Relaxed structures from a DFT study of an O vacancy holding one H in amorphous Ga-Zn oxide (Ga:Zn = 1:1)

They can include metastable forms and reference structures, such as a clean host or a free molecule. Learned potentials proposed many of the starting structures, and made any amorphous part.

A periodic cell (Ga36HO89Zn36, charge -1), relaxed in HSE06:
162
Lattice="12.6926 0 0 0 12.6926 0 0 0 12.6926" pbc="T T T"
Zn 10.657 2.577 -0.001
O 10.968 7.889 0.119
O 4.24 9.462 0.066
O 5.592 2.987 0.188
O 7.53 12.664 0.335
O 11.694 4.844 0.419
Ga 7.372 6.734 0.368
O 2.004 3.438 0.461
O 4.247 12.641 0.47
O 8.721 2.92 0.619
Ga 1.165 1.857 0.845
Ga 2.494 9.28 0.767
Zn 7.226 10.713 0.773
O 8.912 5.874 0.907
O 9.222 10.423 1.106
O 12.106 2.286 1.323
Ga 8.165 1.313 1.363
O 11.88 11.753 1.44
O 6.053 7.233 1.541
Ga 5.097 8.778 1.512
O 2.189 10.985 1.492
O 4.023 5.354 1.568
O 0.567 8.908 1.621
Ga 3.289 12.417 1.988
Ga 5.795 3 2.054
Ga 10.12 11.663 2.079
O 9.668 0.719 2.213
Zn 2.828 4.013 2.155
Zn 12.093 4.234 2.25
O 3.376 8.303 2.168
Ga 0.52 10.707 2.172
O 2.052 1.085 2.285
Zn 8.719 4.491 2.347
O 6.703 4.559 2.328
O 6.053 10.142 2.251
O 6.802 1.588 2.558
Ga 5.406 5.868 2.626
Ga 12.501 7.894 2.944
Zn 11.067 1.832 2.968
O 4.313 3.018 3.151
O 10.395 3.642 3.181
O 1.222 3.89 3.229
O 12.346 6.017 3.213
O 10.794 8.21 3.422
O 4.183 12.155 3.614
Zn 6.019 0.312 3.818
Ga 2.773 7.922 3.849
Zn 1.539 2.032 3.912
O 10.249 11.4 3.936
O 7.879 8.733 3.997
Ga 6.718 10.098 3.997
O 0.557 10.844 3.959
O 7.537 11.781 4.017
O 8.782 5.516 4.079
Zn 10.463 6.442 4.066
O 5.553 6.693 4.21
O 12.407 1.331 4.33
Ga 1.128 5.448 4.317
O 2.862 6.137 4.322
O 0.972 7.94 4.343
Zn 9.664 9.375 4.313
Zn 7.451 6.909 4.561
Zn 12.006 12.054 4.603
O 3.086 9.341 4.932
Ga 4.442 2.781 4.97
Zn 9.886 4.073 5.059
Ga 3.855 10.99 5.058
O 5.772 1.567 5.324
Ga 8.89 11.875 5.253
Zn 1.167 9.662 5.401
O 2.761 2.179 5.468
O 5.611 10.504 5.454
Zn 4.372 6.223 5.649
O 0.72 4.682 5.89
O 4.655 4.296 6.013
O 10.606 5.846 5.992
O 9.254 10.227 6.014
Ga 12.059 1.67 6.163
O 10.556 2.669 6.179
O 2.664 11.577 6.369
O 7.729 6.944 6.474
O 11.747 12.517 6.458
O 8.482 0.358 6.596
Zn 2.312 0.765 6.825
Zn 1.892 3.539 6.837
Ga 6.687 1.497 6.91
O 12.586 9.593 6.859
Zn 12.112 5.366 7.1
Ga 9.336 6.506 7.13
O 4.668 7.293 7.228
O 0.773 1.977 7.254
O 7.883 2.847 7.338
Zn 6.026 10.742 7.357
Zn 9.61 1.859 7.658
Ga 9.334 9.687 7.742
Ga 12.171 11.234 7.684
Ga 4.716 4.074 7.827
Zn 6.48 7.083 7.857
O 6.169 12.687 7.932
O 5.385 2.399 8.143
O 0.468 6.68 8.104
O 9.857 7.981 8.135
Ga 0.498 8.458 8.209
Ga 2.817 11.087 8.336
O 2.986 4.065 8.361
O 8.995 5.253 8.447
Ga 3.923 8.431 8.446
O 2.223 9.121 8.395
O 4.508 10.195 8.361
O 7.69 10.265 8.419
Zn 8.145 12.197 8.401
O 3.208 0.291 8.516
O 10.543 10.901 8.517
Ga 7.554 4.068 8.656
O 6.012 5.097 8.663
O 11.645 4.399 8.768
O 0.911 11.4 8.826
Ga 4.84 0.901 9.077
Zn 12.496 2.691 9.522
O 7.139 7.593 9.649
H 0.419 1.184 9.726
Zn 0.291 5.631 9.685
Ga 10.051 4.442 9.854
Zn 9.119 7.416 9.917
O 12.59 8.931 9.903
O 8.439 0.225 10.128
Ga 10.042 1.274 10.103
O 4.189 7.628 10.067
Ga 2.836 3.721 10.21
Zn 11.018 10.157 10.231
O 8.242 3.588 10.279
Zn 5.625 6.345 10.331
Zn 1.976 0.571 10.354
O 1.039 3.919 10.43
Zn 7.281 9.405 10.374
Ga 1.19 10.302 10.541
O 2.771 11.31 10.549
O 3.393 2.025 10.581
O 5.537 0.523 10.716
O 10.797 2.99 10.786
O 10.115 6.024 10.842
O 9.42 9.29 10.784
O 3.711 5.135 10.997
Zn 2.682 7.029 11
Ga 7.114 12.484 11.267
O 0.899 6.412 11.394
O 6.496 10.741 11.512
O 12.334 10.895 11.451
O 10.627 0.649 11.81
Zn 12.651 8.085 11.848
O 1.748 8.909 11.818
Zn 4.371 11.15 11.769
O 6.494 5.546 11.935
Zn 7.448 3.75 12.032
Zn 4.527 1.527 12.116
O 1.02 0.625 12.208
Zn 0.763 4.637 12.274
Ga 12.108 12.45 12.339
Zn 4.691 4.766 12.575
Ga 10.469 6.092 12.65
O 7.785 8.417 12.569
Ga 9.509 9.021 12.629

A periodic cell (Ga36HO89Zn36, charge +1), relaxed in r2SCAN:
162
Lattice="12.6926 0 0 0 12.6926 0 0 0 12.6926" pbc="T T T"
O 10.962 7.747 0.114
O 4.306 9.373 0.076
O 5.608 3.062 0.235
Zn 10.621 2.652 0.321
O 11.497 4.547 0.262
O 7.688 12.627 0.289
O 1.995 3.465 0.435
Ga 7.337 6.791 0.375
O 4.298 12.602 0.401
O 8.681 2.942 0.681
Zn 7.307 10.666 0.734
Ga 1.23 1.858 0.846
O 8.848 5.825 0.834
Ga 2.542 9.238 0.756
O 9.324 10.427 1.098
Ga 8.145 1.298 1.393
O 2.219 10.982 1.412
O 12.207 2.251 1.459
O 11.942 11.818 1.477
O 4.019 5.411 1.561
O 6.105 7.254 1.638
Ga 5.149 8.8 1.583
O 0.593 8.911 1.567
Ga 3.354 12.378 1.949
Ga 5.76 3.013 2.11
Zn 2.808 4.099 2.14
Ga 10.164 11.688 2.103
O 9.689 0.752 2.229
Zn 12.134 4.201 2.234
O 3.415 8.361 2.232
O 6.103 10.216 2.238
Ga 0.569 10.708 2.156
O 2.124 1.057 2.253
Zn 8.678 4.493 2.349
O 6.677 4.551 2.441
O 6.72 1.528 2.517
Ga 5.385 5.882 2.67
Ga 12.529 7.882 2.872
Zn 11.096 1.807 3.069
O 10.404 3.633 3.129
O 12.322 6.007 3.08
O 4.249 3.045 3.181
O 1.239 3.903 3.234
O 10.834 8.293 3.346
O 4.182 12.12 3.608
Zn 5.995 0.293 3.841
Zn 1.59 2.033 3.862
Zn 10.414 6.546 3.946
Ga 2.824 7.904 3.894
O 7.923 8.771 3.945
O 8.79 5.575 4.032
Ga 6.764 10.146 3.999
O 0.601 10.792 3.953
O 10.315 11.445 3.962
O 7.571 11.839 4.077
O 5.528 6.758 4.241
Ga 1.118 5.507 4.282
O 2.898 6.106 4.319
O 0.973 7.834 4.318
Zn 9.705 9.408 4.304
O 12.488 1.311 4.366
Zn 7.439 6.969 4.515
Zn 12.093 12.018 4.652
Ga 4.378 2.822 5.001
Zn 10.034 4.189 4.979
O 3.039 9.326 5.016
Ga 3.841 10.976 5.074
O 5.703 1.578 5.315
Ga 8.96 11.913 5.28
Zn 1.111 9.567 5.392
O 5.613 10.497 5.447
O 2.684 2.195 5.536
Zn 4.375 6.254 5.686
O 0.654 4.708 5.842
O 10.633 5.956 5.907
O 9.274 10.232 6.003
O 10.647 2.757 6.112
O 4.553 4.327 6.068
Ga 12.103 1.673 6.162
O 7.702 7.036 6.434
O 2.739 11.645 6.429
O 11.809 12.537 6.502
O 8.622 0.398 6.655
Zn 1.866 3.633 6.803
Zn 2.43 0.828 6.93
Ga 6.504 1.527 6.948
O 12.618 9.616 6.894
Zn 12.17 5.651 7.016
Ga 9.302 6.514 7.047
O 4.661 7.297 7.276
Zn 6.028 10.706 7.341
O 0.698 2.059 7.431
Zn 9.473 2.072 7.428
O 7.715 2.825 7.428
Ga 9.357 9.641 7.716
Zn 6.487 7.138 7.848
Ga 12.203 11.257 7.757
Ga 4.595 4.129 7.894
O 6.17 12.688 7.965
O 5.184 2.394 8.084
O 0.659 6.719 8.097
O 9.882 7.928 8.116
Ga 0.54 8.493 8.248
O 8.906 5.173 8.264
Ga 2.845 11.074 8.338
Zn 8.132 12.163 8.334
O 2.857 4.055 8.417
O 4.552 10.191 8.415
O 7.703 10.235 8.395
Ga 3.935 8.429 8.517
O 2.249 9.172 8.488
O 10.562 10.821 8.518
O 3.207 0.27 8.656
Ga 7.444 4.086 8.73
O 11.632 4.693 8.708
O 5.918 5.106 8.74
Zn 12.439 2.881 8.948
O 0.95 11.429 8.91
Ga 4.845 0.95 9.177
O 10.439 2.46 9.21
H 11.603 0.162 9.53
Ga 9.98 4.394 9.605
O 7.182 7.599 9.642
Zn 0.258 5.7 9.697
Zn 9.168 7.401 9.902
O 8.668 0.12 10.049
O 12.594 8.906 9.952
O 4.171 7.592 10.126
Ga 10.363 0.843 10.188
Ga 2.699 3.615 10.255
O 8.261 3.697 10.336
Zn 7.323 9.429 10.327
Zn 11.035 10.133 10.256
O 0.851 3.636 10.375
Zn 5.669 6.425 10.353
Zn 2.302 0.388 10.643
O 3.477 1.987 10.646
Ga 1.211 10.259 10.582
O 5.831 0.818 10.705
O 10.109 5.911 10.736
O 2.847 11.199 10.668
O 9.451 9.233 10.808
O 3.522 5.057 11.041
Zn 2.658 6.924 11.033
Ga 7.268 12.523 11.214
O 0.83 6.295 11.423
O 6.536 10.806 11.424
O 12.332 10.928 11.493
O 1.768 8.809 11.821
Zn 4.492 11.029 11.799
Zn 12.662 8.027 11.909
O 10.761 0.969 11.989
O 6.431 5.602 11.953
O 1.029 0.714 12.106
Zn 7.439 3.827 12.087
Zn 4.706 1.534 12.177
Zn 0.66 4.491 12.198
Ga 12.153 12.493 12.397
Zn 4.627 4.784 12.552
Ga 10.397 5.972 12.551
O 7.774 8.502 12.641
Ga 9.555 8.974 12.665

A periodic cell (Ga36HO89Zn36, charge +1), relaxed in HSE06:
162
Lattice="12.6926 0 0 0 12.6926 0 0 0 12.6926" pbc="T T T"
O 10.961 7.742 0.102
O 4.297 9.379 0.084
O 5.609 3.056 0.239
Zn 10.624 2.654 0.326
O 11.501 4.554 0.264
O 7.686 12.628 0.29
O 1.978 3.462 0.445
Ga 7.34 6.789 0.384
O 4.284 12.606 0.406
O 8.681 2.932 0.672
Zn 7.314 10.657 0.734
O 8.851 5.824 0.829
Ga 2.536 9.247 0.76
Ga 1.221 1.857 0.855
O 9.333 10.424 1.096
Ga 8.145 1.297 1.389
O 2.217 10.981 1.431
O 12.205 2.253 1.466
O 11.939 11.81 1.465
O 4.026 5.399 1.564
O 6.094 7.253 1.629
Ga 5.14 8.796 1.581
O 0.587 8.917 1.58
Ga 3.349 12.382 1.954
Ga 5.767 3.016 2.11
Zn 2.813 4.085 2.136
Ga 10.167 11.693 2.092
O 9.688 0.751 2.221
Zn 12.136 4.206 2.238
O 3.408 8.356 2.223
O 6.104 10.199 2.238
Ga 0.564 10.709 2.159
O 2.127 1.065 2.255
Zn 8.682 4.507 2.354
O 6.681 4.552 2.433
O 6.727 1.535 2.515
Ga 5.389 5.878 2.664
Ga 12.524 7.887 2.877
Zn 11.087 1.815 3.07
O 10.406 3.641 3.132
O 12.339 6.012 3.09
O 4.263 3.048 3.185
O 1.245 3.907 3.24
O 10.835 8.283 3.36
O 4.185 12.122 3.606
Zn 5.997 0.308 3.846
Zn 1.58 2.032 3.867
Ga 2.807 7.918 3.882
O 0.58 10.802 3.95
O 8.8 5.576 4.037
Zn 10.437 6.536 3.968
O 7.908 8.777 3.958
Ga 6.75 10.146 4
O 10.297 11.452 3.952
O 7.556 11.835 4.094
O 5.537 6.728 4.24
Ga 1.127 5.506 4.281
O 2.89 6.13 4.319
O 0.969 7.851 4.314
Zn 9.689 9.414 4.282
O 12.479 1.312 4.37
Zn 7.441 6.966 4.521
Zn 12.071 12.023 4.65
Ga 4.375 2.826 5.001
Zn 10.017 4.18 4.985
O 3.035 9.339 4.991
Ga 3.84 10.98 5.07
O 5.702 1.593 5.321
Ga 8.951 11.904 5.282
Zn 1.105 9.576 5.379
O 5.604 10.495 5.446
O 2.69 2.188 5.537
Zn 4.372 6.254 5.682
O 0.68 4.728 5.85
O 10.631 5.946 5.919
O 9.291 10.232 5.997
O 10.646 2.745 6.109
O 4.535 4.323 6.076
Ga 12.102 1.667 6.164
O 7.71 7.028 6.436
O 2.75 11.641 6.432
O 11.828 12.535 6.505
O 8.633 0.389 6.654
Zn 1.875 3.627 6.801
Zn 2.427 0.818 6.932
O 12.634 9.617 6.9
Ga 6.495 1.539 6.952
Zn 12.177 5.646 7.018
Ga 9.305 6.513 7.051
O 4.661 7.304 7.275
Zn 6.016 10.716 7.342
O 0.692 2.066 7.426
Zn 9.469 2.069 7.421
O 7.713 2.827 7.421
Ga 9.362 9.645 7.706
Zn 6.488 7.136 7.838
Ga 12.209 11.251 7.756
Ga 4.598 4.128 7.898
O 6.171 0.006 7.958
O 5.195 2.401 8.102
O 0.647 6.729 8.104
O 9.872 7.932 8.111
O 8.906 5.17 8.26
Ga 0.551 8.5 8.252
Ga 2.848 11.072 8.342
Zn 8.127 12.169 8.334
O 2.867 4.048 8.422
O 4.549 10.187 8.418
O 7.71 10.242 8.38
Ga 3.937 8.428 8.52
O 2.257 9.17 8.49
O 10.57 10.814 8.509
O 3.216 0.265 8.654
Ga 7.446 4.086 8.721
O 11.627 4.687 8.713
O 5.923 5.103 8.733
O 0.955 11.422 8.907
Zn 12.432 2.878 8.951
Ga 4.845 0.948 9.175
O 10.433 2.458 9.214
H 11.579 0.147 9.529
Ga 9.974 4.394 9.6
O 7.184 7.606 9.634
Zn 0.265 5.692 9.687
Zn 9.172 7.403 9.901
O 12.602 8.913 9.952
O 8.656 0.122 10.055
O 4.172 7.58 10.12
Ga 10.346 0.849 10.194
Zn 11.037 10.135 10.248
Ga 2.702 3.612 10.255
O 8.256 3.697 10.324
Zn 5.688 6.435 10.349
Zn 7.341 9.441 10.311
O 0.858 3.637 10.368
O 3.474 1.984 10.644
Ga 1.209 10.262 10.586
Zn 2.304 0.386 10.654
O 5.819 0.792 10.704
O 10.094 5.9 10.739
O 2.841 11.2 10.669
O 9.456 9.233 10.814
Zn 2.668 6.916 11.04
O 3.515 5.046 11.055
Ga 7.263 12.517 11.221
O 0.834 6.295 11.412
O 6.545 10.801 11.427
O 12.332 10.938 11.482
O 1.764 8.818 11.831
Zn 4.49 11.031 11.807
Zn 12.666 8.021 11.893
O 10.771 0.975 11.983
O 6.436 5.607 11.955
O 1.025 0.716 12.118
Zn 7.445 3.828 12.082
Zn 4.708 1.533 12.172
Zn 0.661 4.493 12.189
Ga 12.153 12.494 12.39
Ga 10.397 5.97 12.549
Zn 4.639 4.783 12.553
O 7.789 8.49 12.652
Ga 9.56 8.97 12.666

A periodic cell (Ga36HO89Zn36, charge +1), relaxed in r2SCAN:
162
Lattice="12.6926 0 0 0 12.6926 0 0 0 12.6926" pbc="T T T"
O 10.975 7.728 0.054
O 4.232 9.333 0.11
O 5.568 3.029 0.322
O 11.547 4.569 0.308
O 7.607 12.597 0.343
O 1.992 3.462 0.444
Ga 7.353 6.741 0.416
Zn 10.635 2.691 0.471
O 4.314 12.566 0.451
O 8.664 2.916 0.743
Ga 2.46 9.249 0.813
Zn 7.296 10.607 0.772
Ga 1.198 1.858 0.855
O 8.888 5.816 0.897
O 9.316 10.418 0.979
O 11.956 11.867 1.327
Ga 8.138 1.245 1.442
O 2.209 11.014 1.418
O 12.207 2.241 1.547
O 3.999 5.4 1.619
O 6.067 7.221 1.624
Ga 5.095 8.766 1.611
O 0.566 8.986 1.626
Ga 10.212 11.637 1.986
Ga 3.357 12.37 1.992
O 9.745 0.71 2.114
Zn 2.838 4.021 2.147
O 2.149 1.08 2.24
Ga 5.784 2.997 2.191
Ga 0.546 10.809 2.162
Zn 12.168 4.184 2.296
O 3.365 8.359 2.278
O 6.116 10.129 2.277
Zn 8.686 4.476 2.401
O 6.685 4.56 2.458
O 6.768 1.538 2.61
Ga 5.375 5.876 2.711
Ga 12.526 7.905 2.91
O 12.4 6.009 3.136
Zn 11.023 1.746 3.167
O 4.277 3.036 3.248
O 10.423 3.615 3.175
O 1.279 3.859 3.251
O 10.795 8.251 3.299
O 4.196 12.127 3.64
O 10.432 11.235 3.76
Zn 6.031 0.25 3.886
Zn 1.618 1.989 3.889
Zn 10.381 6.566 3.969
Ga 2.768 7.958 3.954
Ga 6.808 10.124 4.038
O 0.691 11.013 3.953
O 7.621 11.802 3.992
O 8.807 5.535 4.09
O 7.942 8.725 4.098
Ga 1.165 5.433 4.286
O 5.525 6.742 4.28
Zn 9.726 9.44 4.298
O 12.51 1.364 4.416
O 2.867 6.166 4.387
O 0.935 7.994 4.363
Zn 7.431 6.913 4.576
Zn 11.989 12.061 4.65
H 9.843 0.807 4.792
Zn 10.13 4.219 5.013
Ga 4.419 2.782 5.066
O 3.066 9.356 5.082
Ga 3.877 10.996 5.117
Ga 9.056 12.109 5.133
O 5.716 1.514 5.375
Zn 1.121 9.729 5.365
O 5.657 10.542 5.476
O 2.709 2.188 5.571
Zn 4.363 6.245 5.725
O 0.703 4.665 5.86
O 10.659 5.991 5.948
O 9.379 10.418 5.964
O 4.593 4.313 6.105
Ga 12.174 1.72 6.209
O 10.77 2.9 6.292
O 7.646 6.797 6.495
O 2.775 11.653 6.48
O 11.828 12.596 6.53
O 8.324 0.329 6.72
Zn 9.338 1.935 6.896
Zn 1.948 3.647 6.851
Zn 12.291 5.788 6.937
O 12.637 9.677 6.896
Zn 2.449 0.828 6.965
Ga 6.522 1.395 7.014
Ga 9.298 6.481 7.084
O 4.646 7.217 7.368
Zn 6.047 10.713 7.376
O 0.771 2.064 7.49
O 7.727 2.763 7.476
Ga 9.38 9.723 7.645
Ga 12.202 11.297 7.757
Ga 4.705 4.096 7.927
Zn 6.476 7.044 7.922
O 0.832 6.812 8.004
O 5.182 2.336 8.096
O 9.83 7.969 8.073
O 6.099 12.624 8.109
Ga 0.577 8.565 8.241
O 8.976 5.12 8.385
O 4.569 10.178 8.44
O 7.726 10.216 8.407
Ga 2.869 11.092 8.393
Zn 8.137 12.14 8.447
O 2.952 4.115 8.457
O 10.539 10.934 8.517
O 11.909 4.782 8.611
Ga 3.946 8.43 8.557
O 2.267 9.221 8.591
O 3.173 0.288 8.716
Ga 7.583 3.937 8.854
O 6.049 4.974 8.862
O 0.928 11.483 8.925
Zn 12.57 2.88 9.014
Ga 4.826 0.932 9.234
O 10.621 2.655 9.425
Ga 10.336 4.531 9.484
Zn 0.635 5.707 9.575
O 7.171 7.541 9.681
Zn 9.157 7.394 9.888
O 12.55 8.943 9.926
O 8.576 0.178 10.154
O 4.232 7.633 10.184
Zn 10.961 10.172 10.229
Ga 2.811 3.663 10.298
Zn 7.288 9.382 10.325
O 0.965 3.733 10.381
Zn 5.64 6.336 10.397
Ga 9.498 1.712 10.532
O 8.21 3.182 10.48
Zn 2.256 0.43 10.64
Ga 1.155 10.323 10.589
O 3.479 2.006 10.697
O 2.81 11.236 10.701
O 5.764 0.796 10.788
O 10.069 5.856 10.755
O 9.424 9.201 10.77
O 3.643 5.113 11.068
Zn 2.722 7.038 11.115
Ga 7.154 12.454 11.281
O 0.921 6.32 11.389
O 12.241 11.074 11.358
O 6.49 10.73 11.457
Zn 12.636 7.998 11.79
O 1.696 8.877 11.842
Zn 4.425 10.997 11.849
O 10.646 1.17 11.899
O 0.927 0.825 12.038
O 6.493 5.519 11.982
Zn 4.654 1.516 12.247
Zn 7.365 3.734 12.19
Zn 0.69 4.534 12.207
Ga 12.021 12.628 12.259
Zn 4.648 4.782 12.634
Ga 10.41 5.95 12.575
O 7.783 8.433 12.636
Ga 9.551 8.933 12.619

A periodic cell (Ga36HO89Zn36, charge +1), relaxed in HSE06:
162
Lattice="12.6926 0 0 0 12.6926 0 0 0 12.6926" pbc="T T T"
O 10.975 7.726 0.046
O 4.225 9.346 0.116
O 5.573 3.025 0.325
O 11.551 4.577 0.307
O 7.609 12.606 0.343
Ga 7.355 6.736 0.42
Zn 10.64 2.698 0.462
O 1.978 3.462 0.455
O 4.299 12.575 0.46
O 8.668 2.909 0.734
Ga 2.457 9.262 0.817
Zn 7.302 10.607 0.771
Ga 1.193 1.86 0.861
O 8.89 5.813 0.888
O 9.32 10.417 0.973
O 11.949 11.859 1.318
Ga 8.142 1.25 1.441
O 2.205 11.016 1.442
O 12.205 2.244 1.546
O 4.009 5.387 1.622
O 6.059 7.22 1.612
Ga 5.089 8.764 1.605
O 0.562 8.992 1.634
Ga 10.208 11.639 1.978
Ga 3.35 12.377 1.998
O 9.739 0.706 2.123
Zn 2.844 4.011 2.147
O 2.147 1.088 2.243
Ga 5.792 3.002 2.189
Ga 0.537 10.81 2.164
Zn 12.171 4.19 2.297
O 3.361 8.355 2.266
O 6.118 10.113 2.275
Zn 8.692 4.491 2.406
O 6.69 4.561 2.452
O 6.775 1.546 2.606
Ga 5.382 5.874 2.704
Ga 12.523 7.911 2.91
O 12.411 6.016 3.14
Zn 11.026 1.755 3.158
O 10.429 3.622 3.177
O 4.291 3.037 3.25
O 1.283 3.868 3.255
O 10.8 8.243 3.314
O 4.197 12.128 3.639
O 10.412 11.232 3.747
Zn 6.032 0.265 3.887
Zn 1.605 1.994 3.894
Ga 2.762 7.967 3.941
Zn 10.413 6.556 3.99
Ga 6.792 10.121 4.038
O 0.656 11.01 3.952
O 7.604 11.796 4.008
O 8.822 5.54 4.092
O 7.927 8.731 4.109
Ga 1.175 5.441 4.283
O 5.535 6.718 4.276
Zn 9.709 9.441 4.279
O 12.501 1.36 4.42
O 2.866 6.185 4.385
O 0.936 7.995 4.353
Zn 7.436 6.91 4.583
Zn 11.96 12.059 4.652
H 9.858 0.778 4.817
Zn 10.121 4.213 5.017
Ga 4.417 2.786 5.065
O 3.058 9.371 5.052
Ga 3.875 11 5.112
Ga 9.04 12.092 5.138
O 5.714 1.525 5.38
Zn 1.114 9.727 5.353
O 5.645 10.531 5.473
O 2.714 2.184 5.571
Zn 4.367 6.243 5.721
O 0.728 4.69 5.862
O 10.661 5.981 5.961
O 9.39 10.415 5.963
O 4.583 4.308 6.111
Ga 12.167 1.708 6.21
O 10.762 2.88 6.282
O 7.658 6.785 6.497
O 2.788 11.652 6.483
O 11.838 12.591 6.537
O 8.306 0.323 6.715
Zn 1.953 3.64 6.846
Zn 9.32 1.924 6.87
Zn 12.301 5.785 6.942
O 12.65 9.674 6.901
Zn 2.444 0.821 6.967
Ga 6.518 1.398 7.014
Ga 9.302 6.476 7.09
O 4.652 7.235 7.361
Zn 6.035 10.716 7.375
O 0.761 2.068 7.483
O 7.723 2.764 7.469
Ga 9.382 9.725 7.641
Ga 12.208 11.288 7.755
Ga 4.709 4.088 7.928
Zn 6.48 7.043 7.911
O 0.821 6.823 8.018
O 5.195 2.336 8.113
O 9.82 7.971 8.068
O 6.094 12.628 8.102
Ga 0.589 8.573 8.249
O 8.977 5.116 8.389
O 4.566 10.177 8.446
O 7.73 10.222 8.398
Ga 2.87 11.09 8.393
Zn 8.121 12.146 8.449
O 2.962 4.103 8.457
O 10.548 10.924 8.51
O 11.905 4.78 8.614
Ga 3.951 8.431 8.56
O 2.277 9.22 8.588
O 3.175 0.284 8.716
Ga 7.584 3.933 8.847
O 6.053 4.968 8.854
O 0.932 11.473 8.918
Zn 12.564 2.883 9.016
Ga 4.824 0.924 9.23
O 10.623 2.669 9.455
Ga 10.336 4.535 9.486
Zn 0.633 5.702 9.573
O 7.173 7.545 9.673
Zn 9.158 7.397 9.887
O 12.561 8.953 9.93
O 8.562 0.192 10.153
O 4.233 7.619 10.175
Zn 10.966 10.175 10.224
Ga 2.815 3.662 10.295
Zn 7.304 9.388 10.318
O 0.973 3.735 10.374
Zn 5.658 6.34 10.391
Ga 9.492 1.716 10.536
O 8.196 3.173 10.471
Ga 1.154 10.33 10.593
Zn 2.259 0.431 10.651
O 3.477 2.007 10.697
O 2.803 11.241 10.706
O 5.741 0.754 10.787
O 10.066 5.852 10.757
O 9.433 9.201 10.774
O 3.636 5.104 11.078
Zn 2.732 7.034 11.125
O 12.242 11.091 11.347
Ga 7.155 12.452 11.287
O 0.926 6.324 11.382
O 6.506 10.728 11.464
Zn 12.644 7.997 11.784
O 10.642 1.169 11.896
O 1.694 8.889 11.853
Zn 4.424 11.008 11.857
O 0.92 0.831 12.046
O 6.495 5.522 11.984
Zn 4.658 1.516 12.242
Zn 7.367 3.735 12.188
Zn 0.695 4.538 12.198
Ga 12.018 12.633 12.258
Zn 4.657 4.78 12.633
Ga 10.411 5.952 12.573
O 7.799 8.417 12.638
Ga 9.554 8.93 12.62
